Relaxed structures from a DFT study of B on C's site next to B on Si's site in SiC (P63mc)

They can include metastable forms and reference structures, such as a clean host or a free molecule. Learned potentials proposed many of the starting structures, and made any amorphous part.

A periodic cell (B2C199Si199), relaxed in HSE06:
400
Lattice="15.3638 0 0 -7.6819 13.3055 0 0 0 20.1123" pbc="T T T"
Si 3.071 0.003 -0.001
Si 6.146 0.001 -0.001
Si 9.217 0.001 -0.001
Si 12.293 0.003 -0.001
Si -1.505 2.65 0.025
Si 1.504 2.65 0.025
Si 4.599 2.658 0.005
Si 7.682 2.66 0.001
Si 10.764 2.658 0.005
Si -3.068 5.316 0
Si 3.068 5.316 0
Si 6.144 5.32 0.001
Si 9.22 5.32 0.001
Si -4.607 7.98 -0.002
Si -1.536 7.984 -0.001
Si 1.536 7.984 -0.001
Si 4.607 7.98 -0.002
Si 7.682 7.984 0.001
Si -3.073 10.646 0
Si 0 10.645 0
Si 3.073 10.646 0
B 7.682 13.112 1.816
C 3.115 0.004 1.888
C 6.156 0.001 1.885
C 9.208 0.001 1.885
C 12.249 0.004 1.888
C -1.41 2.598 1.94
C 1.41 2.598 1.94
C 4.582 2.657 1.892
C 7.682 2.661 1.887
C 10.782 2.657 1.892
C -3.064 5.306 1.886
C 0 5.325 1.884
C 3.063 5.306 1.886
C 6.143 5.319 1.888
C 9.221 5.319 1.888
C -4.602 7.97 1.885
C -1.535 7.982 1.886
C 1.535 7.982 1.886
C 4.602 7.97 1.885
C 7.682 7.983 1.888
C -6.134 10.624 1.885
C -3.068 10.644 1.887
C 0 10.644 1.886
C 3.068 10.644 1.887
C 6.134 10.623 1.885
Si 3.032 1.766 2.533
Si 6.137 1.774 2.515
Si 9.227 1.773 2.515
Si 12.332 1.766 2.533
Si -1.521 4.432 2.523
Si 1.521 4.432 2.523
Si 4.605 4.429 2.517
Si 7.682 4.434 2.515
Si 10.758 4.429 2.517
Si -3.065 7.088 2.517
Si 0 7.099 2.515
Si 3.064 7.088 2.517
Si 6.145 7.093 2.515
Si 9.219 7.093 2.515
Si -4.597 9.745 2.517
Si 4.597 9.745 2.517
Si -1.535 9.756 2.515
Si 1.534 9.756 2.515
Si 7.682 9.76 2.52
Si -3.051 12.422 2.516
Si 0 12.42 2.515
Si 3.051 12.422 2.516
Si -6.055 12.402 2.557
Si 6.055 12.402 2.557
B 0 2.187 2.655
C 0 1.823 4.256
C 3.076 1.77 4.417
C 6.146 1.775 4.407
C 9.218 1.775 4.407
C 12.288 1.77 4.417
C -1.538 4.442 4.408
C 1.538 4.442 4.408
C 4.609 4.436 4.408
C 7.682 4.436 4.407
C 10.755 4.436 4.408
C -3.072 7.096 4.407
C 0 7.096 4.406
C 3.072 7.096 4.407
C 6.145 7.098 4.407
C 9.218 7.098 4.407
C -4.606 9.756 4.408
C -1.535 9.756 4.407
C 1.535 9.756 4.407
C 4.606 9.756 4.408
C 7.682 9.764 4.411
C -6.118 12.416 4.434
C -3.066 12.418 4.41
C 0 12.419 4.408
C 3.065 12.418 4.41
C 6.118 12.416 4.434
Si 0 0.023 4.954
Si 3.086 0 5.046
Si 6.148 0.001 5.031
Si 9.215 0.001 5.031
Si 12.277 0 5.046
Si -1.536 2.659 5.006
Si 1.535 2.658 5.006
Si 4.611 2.661 5.029
Si 7.682 2.662 5.027
Si 10.753 2.661 5.029
Si -3.075 5.324 5.029
Si 0 5.324 5.032
Si 3.074 5.324 5.029
Si 6.146 5.323 5.028
Si 9.218 5.323 5.028
Si -4.609 7.983 5.029
Si -1.536 7.984 5.029
Si 1.536 7.984 5.029
Si 4.609 7.983 5.029
Si 7.682 7.987 5.028
Si -6.14 10.644 5.037
Si -3.07 10.644 5.029
Si 0 10.645 5.029
Si 3.07 10.644 5.029
Si 6.14 10.644 5.037
C 0 0.02 6.868
C 3.08 0.003 6.924
C 6.147 0.002 6.917
C 9.217 0.002 6.917
C 12.284 0.003 6.924
C -1.531 2.661 6.897
C 1.53 2.661 6.897
C 4.61 2.663 6.915
C 7.682 2.663 6.914
C 10.754 2.663 6.914
C -3.073 5.324 6.913
C 0 5.324 6.914
C 3.073 5.324 6.913
C 6.146 5.324 6.914
C 9.218 5.324 6.914
C -4.609 7.984 6.915
C -1.536 7.984 6.914
C 1.536 7.984 6.914
C 4.609 7.984 6.915
C 7.682 7.985 6.914
C -6.144 10.644 6.918
C -3.072 10.645 6.915
C 0 10.645 6.915
C 3.072 10.645 6.915
C 6.144 10.644 6.918
Si 1.534 0.89 7.53
Si 4.612 0.89 7.548
Si 7.682 0.889 7.545
Si 10.751 0.89 7.548
Si 13.83 0.89 7.53
Si 0 3.548 7.535
Si 3.07 3.548 7.535
Si 12.293 3.548 7.535
Si 6.146 3.55 7.543
Si 9.218 3.55 7.543
Si -1.537 6.211 7.543
Si 1.537 6.211 7.543
Si 4.609 6.21 7.543
Si 7.682 6.211 7.543
Si 10.754 6.21 7.543
Si -3.073 8.871 7.543
Si 0 8.872 7.543
Si 3.073 8.871 7.543
Si 6.146 8.871 7.545
Si 9.217 8.871 7.545
Si -4.607 11.533 7.545
Si -1.536 11.533 7.544
Si 1.536 11.533 7.544
Si 4.607 11.533 7.545
Si 7.682 11.545 7.523
C 1.535 0.889 9.425
C 4.611 0.889 9.437
C 7.682 0.889 9.436
C 10.753 0.889 9.437
C 13.829 0.889 9.425
C 0 3.549 9.428
C 3.071 3.548 9.429
C 6.146 3.55 9.435
C 9.218 3.55 9.435
C 12.293 3.548 9.428
C -1.537 6.211 9.434
C 1.536 6.211 9.434
C 4.609 6.21 9.434
C 7.682 6.21 9.435
C 10.754 6.21 9.434
C -3.073 8.871 9.435
C 0 8.871 9.435
C 3.073 8.871 9.435
C 6.146 8.871 9.435
C 9.218 8.871 9.435
C -4.608 11.532 9.435
C -1.536 11.533 9.435
C 1.536 11.533 9.435
C 4.608 11.532 9.435
C 7.682 11.539 9.421
Si 0 0.003 10.049
Si 3.072 0.002 10.052
Si 6.146 0.002 10.057
Si 9.217 0.002 10.057
Si 12.292 0.002 10.052
Si -1.536 2.662 10.05
Si 1.535 2.662 10.05
Si 4.609 2.663 10.055
Si 7.682 2.663 10.057
Si 10.755 2.663 10.055
Si -3.073 5.322 10.053
Si 0 5.323 10.053
Si 3.073 5.322 10.053
Si 6.146 5.324 10.056
Si 9.218 5.324 10.056
Si -4.609 7.984 10.056
Si -1.537 7.984 10.056
Si 1.536 7.984 10.056
Si 4.609 7.984 10.056
Si 7.682 7.984 10.057
Si -6.147 10.648 10.05
Si -3.072 10.645 10.056
Si 0 10.646 10.056
Si 3.072 10.645 10.056
Si 6.147 10.648 10.05
C 0 0.002 11.936
C 3.072 0.002 11.938
C 6.146 0.002 11.943
C 9.218 0.002 11.943
C 12.291 0.002 11.938
C -1.537 2.662 11.937
C 1.536 2.662 11.937
C 4.609 2.663 11.941
C 7.682 2.663 11.943
C 10.755 2.663 11.941
C -3.073 5.323 11.939
C 0 5.323 11.938
C 3.073 5.323 11.94
C 6.145 5.323 11.943
C 9.218 5.323 11.943
C -4.609 7.984 11.942
C -1.537 7.984 11.942
C 1.537 7.984 11.942
C 4.609 7.984 11.942
C 7.682 7.984 11.942
C -6.147 10.646 11.937
C -3.073 10.645 11.941
C 0 10.645 11.942
C 3.072 10.645 11.941
C 6.147 10.646 11.937
Si 0 1.775 12.565
Si 3.073 1.776 12.567
Si 6.145 1.776 12.572
Si 9.219 1.776 12.572
Si 12.291 1.776 12.567
Si -1.537 4.437 12.567
Si 1.536 4.437 12.567
Si 4.609 4.436 12.571
Si 7.682 4.436 12.572
Si 10.755 4.436 12.571
Si -3.073 7.096 12.57
Si 0 7.097 12.569
Si 3.073 7.096 12.57
Si 6.145 7.097 12.571
Si 9.218 7.097 12.571
Si -4.609 9.758 12.567
Si -1.537 9.758 12.57
Si 1.536 9.758 12.57
Si 4.609 9.758 12.567
Si 7.682 9.758 12.568
Si -6.146 12.42 12.565
Si -3.073 12.419 12.568
Si 0 12.419 12.571
Si 3.073 12.419 12.568
Si 6.146 12.42 12.565
C 0 1.776 14.456
C 3.073 1.775 14.459
C 6.145 1.776 14.464
C 9.219 1.776 14.464
C 12.291 1.775 14.459
C -1.536 4.438 14.458
C 1.536 4.438 14.458
C 4.609 4.436 14.464
C 7.682 4.436 14.464
C 10.755 4.436 14.464
C -3.073 7.096 14.463
C 0 7.097 14.461
C 3.072 7.096 14.463
C 6.145 7.097 14.463
C 9.218 7.096 14.463
C -4.608 9.757 14.459
C -1.536 9.758 14.462
C 1.536 9.758 14.462
C 4.608 9.757 14.459
C 7.682 9.758 14.46
C -6.145 12.419 14.457
C -3.072 12.419 14.459
C 0 12.419 14.463
C 3.071 12.419 14.459
C 6.145 12.419 14.457
Si 0 0.001 15.077
Si 3.074 0 15.077
Si 6.145 0.001 15.083
Si 9.218 0.001 15.083
Si 12.289 0 15.077
Si -1.536 2.665 15.076
Si 1.536 2.665 15.076
Si 4.607 2.663 15.086
Si 7.682 2.662 15.086
Si 10.757 2.663 15.086
Si -3.072 5.321 15.085
Si 0 5.324 15.081
Si 3.072 5.321 15.085
Si 6.145 5.323 15.085
Si 9.218 5.323 15.085
Si -4.609 7.983 15.083
Si -1.536 7.984 15.083
Si 1.536 7.984 15.083
Si 4.609 7.983 15.083
Si 7.682 7.984 15.083
Si -6.144 10.644 15.078
Si -3.073 10.645 15.082
Si 0 10.645 15.084
Si 3.073 10.645 15.082
Si 6.144 10.644 15.078
C 0 0.002 16.963
C 3.077 -0.001 16.96
C 6.146 0 16.969
C 9.218 0 16.969
C 12.287 -0.001 16.96
C -1.535 2.667 16.958
C 1.535 2.667 16.958
C 4.605 2.662 16.974
C 7.682 2.662 16.972
C 10.758 2.662 16.974
C -3.072 5.32 16.974
C 0 5.324 16.968
C 3.071 5.32 16.974
C 6.145 5.322 16.972
C 9.219 5.322 16.972
C -4.608 7.982 16.97
C -1.536 7.984 16.97
C 1.536 7.984 16.97
C 4.608 7.982 16.97
C 7.682 7.983 16.97
C -6.142 10.643 16.962
C -3.073 10.645 16.969
C 0 10.645 16.97
C 3.073 10.645 16.969
C 6.142 10.643 16.962
Si 1.545 0.896 17.578
Si 4.609 0.887 17.598
Si 7.682 0.887 17.598
Si 10.754 0.887 17.598
Si 13.818 0.896 17.578
Si 0 3.548 17.593
Si 3.065 3.545 17.608
Si 6.143 3.547 17.602
Si 9.22 3.547 17.602
Si 12.299 3.545 17.608
Si -1.536 6.21 17.598
Si 1.536 6.21 17.598
Si 4.608 6.208 17.6
Si 7.682 6.209 17.6
Si 10.756 6.208 17.6
Si -3.073 8.871 17.598
Si 0 8.871 17.598
Si 3.073 8.871 17.598
Si 6.145 8.87 17.598
Si 9.219 8.87 17.598
Si -4.61 11.533 17.595
Si -1.537 11.532 17.598
Si 1.536 11.532 17.598
Si 4.609 11.533 17.595
Si 7.682 11.526 17.58
C 1.552 0.901 19.456
C 4.61 0.886 19.49
C 7.682 0.888 19.489
C 10.754 0.886 19.49
C 13.811 0.901 19.456
C 3.055 3.539 19.511
C 6.141 3.546 19.495
C 9.223 3.546 19.495
C 12.309 3.539 19.511
C 0 3.553 19.485
C -1.536 6.21 19.491
C 1.536 6.21 19.491
C 4.606 6.205 19.492
C 7.682 6.208 19.493
C 10.758 6.205 19.492
C -3.073 8.871 19.491
C 0 8.871 19.491
C 3.072 8.871 19.491
C 6.144 8.869 19.491
C 9.22 8.869 19.491
C -4.61 11.533 19.49
C -1.536 11.532 19.49
C 1.536 11.532 19.49
C 4.61 11.533 19.489
C 7.682 11.515 19.467
Si 0 0.023 20.017
Si 0 5.324 20.108
Si -6.145 10.646 20.11
Si 6.144 10.646 20.11

A periodic cell (B2C199Si199, charge -1, net moment 1 μB), relaxed in HSE06:
400
Lattice="15.3638 0 0 -7.6819 13.3055 0 0 0 20.1123" pbc="T T T"
Si 3.067 0.005 0.004
Si 6.145 0.002 0.001
Si 9.218 0.002 0.001
Si 12.296 0.005 0.004
Si -1.511 2.644 0.036
Si 1.51 2.644 0.036
Si 4.599 2.659 0.006
Si 7.682 2.662 0.001
Si 10.764 2.659 0.006
Si -3.069 5.316 0.004
Si 0 5.317 0.001
Si 3.068 5.316 0.004
Si 6.144 5.322 0.002
Si 9.219 5.322 0.002
Si -4.609 7.984 0.001
Si -1.537 7.983 0.001
Si 1.536 7.983 0.001
Si 4.609 7.984 0.001
Si 7.682 7.988 0.003
Si -3.075 10.647 0.002
Si 0 10.645 0.001
Si 3.075 10.647 0.002
Si -6.15 10.655 0.006
Si 6.15 10.655 0.006
C 3.111 0 1.887
C 6.155 0.001 1.886
C 9.209 0.001 1.886
C 12.252 0 1.887
B 0 0.071 1.913
C -1.433 2.612 1.933
C 1.432 2.612 1.934
C 4.588 2.659 1.89
C 7.682 2.662 1.887
C 10.776 2.659 1.89
C -3.064 5.311 1.888
C 0 5.323 1.885
C 3.063 5.311 1.888
C 6.143 5.321 1.888
C 9.22 5.321 1.888
C -4.604 7.977 1.887
C -1.535 7.982 1.886
C 1.535 7.982 1.886
C 4.603 7.977 1.887
C 7.682 7.987 1.889
C -6.137 10.641 1.89
C -3.069 10.644 1.887
C 0 10.644 1.887
C 3.068 10.644 1.887
C 6.137 10.641 1.89
Si 3.027 1.767 2.52
Si 6.136 1.774 2.513
Si 9.227 1.774 2.513
Si 12.336 1.767 2.52
Si -1.519 4.411 2.515
Si 1.519 4.411 2.515
Si 4.603 4.431 2.514
Si 7.682 4.435 2.514
Si 10.761 4.43 2.514
Si -3.068 7.088 2.515
Si 0 7.092 2.514
Si 3.067 7.088 2.515
Si 6.145 7.098 2.514
Si 9.218 7.098 2.514
Si -4.608 9.757 2.515
Si -1.536 9.756 2.514
Si 1.536 9.756 2.514
Si 4.607 9.757 2.515
Si 7.682 9.772 2.516
Si -6.113 12.439 2.536
Si -3.061 12.423 2.514
Si 0 12.421 2.514
Si 3.06 12.423 2.514
Si 6.112 12.439 2.536
B 0 1.996 2.593
C 0 1.803 4.281
C 3.073 1.77 4.411
C 6.145 1.774 4.407
C 9.218 1.774 4.407
C 12.29 1.77 4.411
C -1.537 4.438 4.405
C 1.536 4.438 4.405
C 4.608 4.435 4.407
C 7.682 4.436 4.406
C 10.755 4.435 4.407
C -3.072 7.095 4.407
C 0 7.095 4.406
C 3.072 7.095 4.407
C 6.145 7.097 4.407
C 9.218 7.097 4.407
C -4.607 9.755 4.408
C -1.536 9.756 4.407
C 1.535 9.756 4.407
C 4.606 9.755 4.408
C 7.682 9.763 4.41
C -6.121 12.411 4.432
C -3.066 12.418 4.409
C 0 12.418 4.408
C 3.066 12.418 4.409
C 6.121 12.411 4.432
Si 0 0.022 4.958
Si 6.146 0 5.027
Si 9.217 0 5.027
Si -1.521 2.651 4.996
Si 1.52 2.651 4.996
Si 4.604 2.658 5.024
Si 7.682 2.661 5.025
Si 10.759 2.658 5.024
Si -3.07 5.32 5.024
Si 0 5.319 5.024
Si 3.069 5.32 5.024
Si 6.144 5.322 5.025
Si 9.219 5.322 5.025
Si -4.608 7.984 5.026
Si -1.536 7.982 5.026
Si 1.535 7.982 5.026
Si 4.608 7.983 5.026
Si 7.682 7.989 5.025
Si -6.141 10.648 5.031
Si -3.072 10.645 5.026
Si 0 10.644 5.026
Si 3.072 10.645 5.026
Si 6.141 10.648 5.031
Si -4.604 13.303 5.035
Si 4.604 13.303 5.035
C 0 0.012 6.88
C 3.078 0.002 6.922
C 6.146 0.001 6.916
C 9.217 0.001 6.916
C 12.285 0.002 6.922
C -1.532 2.659 6.897
C 1.531 2.659 6.897
C 4.609 2.661 6.913
C 7.682 2.662 6.913
C 10.754 2.661 6.913
C -3.073 5.322 6.912
C 0 5.323 6.913
C 3.072 5.322 6.912
C 6.145 5.323 6.913
C 9.218 5.323 6.913
C -4.609 7.983 6.914
C -1.537 7.983 6.914
C 1.536 7.983 6.914
C 4.609 7.983 6.914
C 7.682 7.983 6.914
C -6.145 10.642 6.918
C -3.072 10.644 6.915
C 0 10.645 6.914
C 3.072 10.644 6.915
C 6.144 10.642 6.918
Si 1.532 0.888 7.528
Si 4.61 0.889 7.544
Si 7.682 0.888 7.542
Si 10.754 0.889 7.544
Si 13.831 0.888 7.528
Si 0 3.544 7.531
Si 3.067 3.545 7.532
Si 6.144 3.549 7.54
Si 9.219 3.549 7.54
Si 12.296 3.545 7.531
Si -1.536 6.208 7.539
Si 1.536 6.208 7.539
Si 4.608 6.209 7.54
Si 7.682 6.21 7.54
Si 10.755 6.209 7.54
Si -3.073 8.871 7.541
Si 0 8.87 7.541
Si 3.073 8.871 7.541
Si 6.146 8.871 7.543
Si 9.217 8.871 7.543
Si -4.61 11.533 7.542
Si -1.537 11.532 7.542
Si 1.536 11.532 7.542
Si 4.609 11.533 7.542
Si 7.682 11.543 7.525
C 1.535 0.888 9.427
C 4.611 0.889 9.436
C 7.682 0.888 9.435
C 10.753 0.889 9.436
C 13.828 0.888 9.427
C 0 3.548 9.428
C 3.071 3.548 9.428
C 6.145 3.549 9.434
C 9.218 3.549 9.434
C 12.292 3.548 9.428
C -1.537 6.21 9.433
C 1.536 6.21 9.433
C 4.609 6.209 9.434
C 7.682 6.209 9.434
C 10.754 6.209 9.434
C -3.073 8.87 9.434
C 0 8.871 9.434
C 3.072 8.87 9.434
C 6.146 8.87 9.436
C 9.218 8.87 9.436
C -4.608 11.532 9.435
C -1.536 11.532 9.435
C 1.536 11.532 9.435
C 4.608 11.532 9.435
C 7.682 11.536 9.425
Si 0 0.002 10.049
Si -1.536 2.66 10.049
Si 1.535 2.661 10.049
Si 3.071 0.002 10.051
Si 6.145 0.001 10.056
Si 9.218 0.001 10.056
Si 12.292 0.002 10.051
Si 4.608 2.662 10.053
Si 7.682 2.662 10.055
Si 10.755 2.662 10.053
Si -3.073 5.321 10.052
Si 0 5.321 10.051
Si 3.072 5.321 10.052
Si 6.145 5.323 10.055
Si 9.218 5.323 10.055
Si -4.61 7.983 10.055
Si -1.537 7.983 10.054
Si 1.536 7.983 10.054
Si 4.609 7.983 10.055
Si 7.682 7.983 10.056
Si -6.147 10.647 10.05
Si -3.073 10.645 10.054
Si 0 10.645 10.055
Si 3.073 10.645 10.054
Si 6.147 10.647 10.05
C 0 0.001 11.936
C 3.072 0.001 11.938
C 6.146 0.001 11.942
C 9.218 0.001 11.942
C 12.291 0.001 11.938
C -1.537 2.662 11.937
C 1.536 2.662 11.937
C 4.609 2.663 11.94
C 7.682 2.662 11.942
C 10.754 2.663 11.94
C -3.073 5.323 11.939
C 0 5.323 11.938
C 3.073 5.323 11.939
C 6.145 5.323 11.942
C 9.218 5.323 11.942
C -4.609 7.983 11.942
C -1.537 7.984 11.941
C 1.536 7.984 11.941
C 4.609 7.983 11.942
C 7.682 7.983 11.942
C -6.147 10.645 11.938
C -3.073 10.645 11.941
C 0 10.645 11.942
C 3.072 10.645 11.941
C 6.146 10.645 11.938
Si 0 1.775 12.566
Si 3.072 1.775 12.568
Si 6.145 1.775 12.571
Si 9.219 1.775 12.571
Si 12.291 1.775 12.568
Si -1.537 4.436 12.567
Si 1.536 4.436 12.567
Si 4.608 4.436 12.571
Si 7.682 4.436 12.572
Si 10.755 4.436 12.571
Si -3.073 7.096 12.571
Si 0 7.096 12.57
Si 3.073 7.096 12.571
Si 6.145 7.097 12.572
Si 9.218 7.097 12.572
Si -4.61 9.758 12.569
Si -1.537 9.758 12.571
Si 1.536 9.758 12.571
Si 4.609 9.758 12.569
Si 7.682 9.759 12.569
Si -6.146 12.42 12.567
Si -3.073 12.419 12.568
Si 0 12.419 12.571
Si 3.073 12.419 12.568
Si 6.146 12.42 12.567
C 0 1.776 14.456
C 3.073 1.775 14.459
C 6.145 1.776 14.464
C 9.219 1.776 14.464
C 12.291 1.775 14.459
C -1.537 4.438 14.458
C 1.536 4.438 14.458
C 4.609 4.436 14.463
C 7.682 4.436 14.463
C 10.755 4.436 14.463
C -3.073 7.096 14.463
C 0 7.097 14.462
C 3.073 7.096 14.463
C 6.145 7.097 14.463
C 9.218 7.097 14.463
C -4.609 9.758 14.46
C -1.537 9.758 14.462
C 1.536 9.758 14.462
C 4.609 9.758 14.46
C 7.682 9.758 14.461
C -6.146 12.419 14.457
C -3.072 12.419 14.459
C 0 12.419 14.462
C 3.071 12.419 14.459
C 6.145 12.419 14.457
Si 0 0.002 15.082
Si 3.073 0 15.081
Si 6.145 0.001 15.084
Si 9.218 0.001 15.084
Si 12.29 0 15.081
Si -1.536 2.664 15.08
Si 1.535 2.664 15.08
Si 4.607 2.662 15.087
Si 7.682 2.662 15.086
Si 10.757 2.662 15.087
Si -3.072 5.321 15.087
Si 0 5.322 15.084
Si 3.072 5.321 15.087
Si 6.145 5.323 15.087
Si 9.218 5.323 15.087
Si -4.609 7.984 15.086
Si -1.537 7.984 15.085
Si 1.536 7.984 15.085
Si 4.609 7.984 15.086
Si 7.682 7.985 15.086
Si -6.145 10.646 15.083
Si -3.073 10.645 15.084
Si 0 10.645 15.085
Si 3.073 10.645 15.084
Si 6.145 10.646 15.083
C 0 0.003 16.962
C 3.076 0 16.961
C 6.145 0.001 16.969
C 9.218 0.001 16.969
C 12.288 0 16.961
C -1.535 2.666 16.96
C 1.535 2.666 16.96
C 4.606 2.663 16.973
C 7.682 2.663 16.972
C 10.758 2.663 16.973
C -3.072 5.32 16.974
C 0 5.323 16.969
C 3.072 5.32 16.974
C 6.145 5.323 16.972
C 9.218 5.323 16.972
C -4.609 7.984 16.971
C -1.537 7.984 16.97
C 1.536 7.984 16.97
C 4.609 7.984 16.971
C 7.682 7.985 16.971
C -6.145 10.646 16.966
C -3.073 10.645 16.969
C 0 10.645 16.97
C 3.072 10.645 16.969
C 6.144 10.646 16.966
Si 1.541 0.893 17.59
Si 4.607 0.887 17.601
Si 7.682 0.888 17.6
Si 10.756 0.887 17.601
Si 13.822 0.893 17.59
Si 0 3.545 17.601
Si 3.064 3.545 17.611
Si 6.143 3.548 17.603
Si 9.22 3.548 17.603
Si 12.299 3.545 17.611
Si -1.536 6.209 17.601
Si 1.535 6.209 17.601
Si 4.607 6.209 17.602
Si 7.682 6.211 17.602
Si 10.756 6.209 17.602
Si -3.073 8.872 17.601
Si 0 8.871 17.6
Si 3.073 8.872 17.601
Si 6.145 8.874 17.602
Si 9.218 8.874 17.602
Si -4.611 11.534 17.6
Si -1.537 11.533 17.6
Si 1.537 11.533 17.6
Si 4.61 11.534 17.6
Si 7.682 11.534 17.597
C 1.55 0.898 19.46
C 4.61 0.887 19.49
C 7.682 0.888 19.49
C 10.753 0.887 19.49
C 13.813 0.898 19.46
C 0 3.548 19.489
C 3.058 3.542 19.507
C 6.142 3.548 19.494
C 9.221 3.548 19.494
C 12.305 3.542 19.507
C -1.536 6.21 19.491
C 1.535 6.21 19.491
C 4.606 6.208 19.493
C 7.682 6.21 19.493
C 10.757 6.208 19.493
C -3.072 8.871 19.491
C 0 8.871 19.491
C 3.072 8.871 19.491
C 6.144 8.874 19.493
C 9.219 8.874 19.493
C -4.609 11.534 19.49
C -1.536 11.532 19.491
C 1.536 11.532 19.491
C 4.609 11.534 19.49
C 7.682 11.532 19.48
Si 0 0.029 20.095
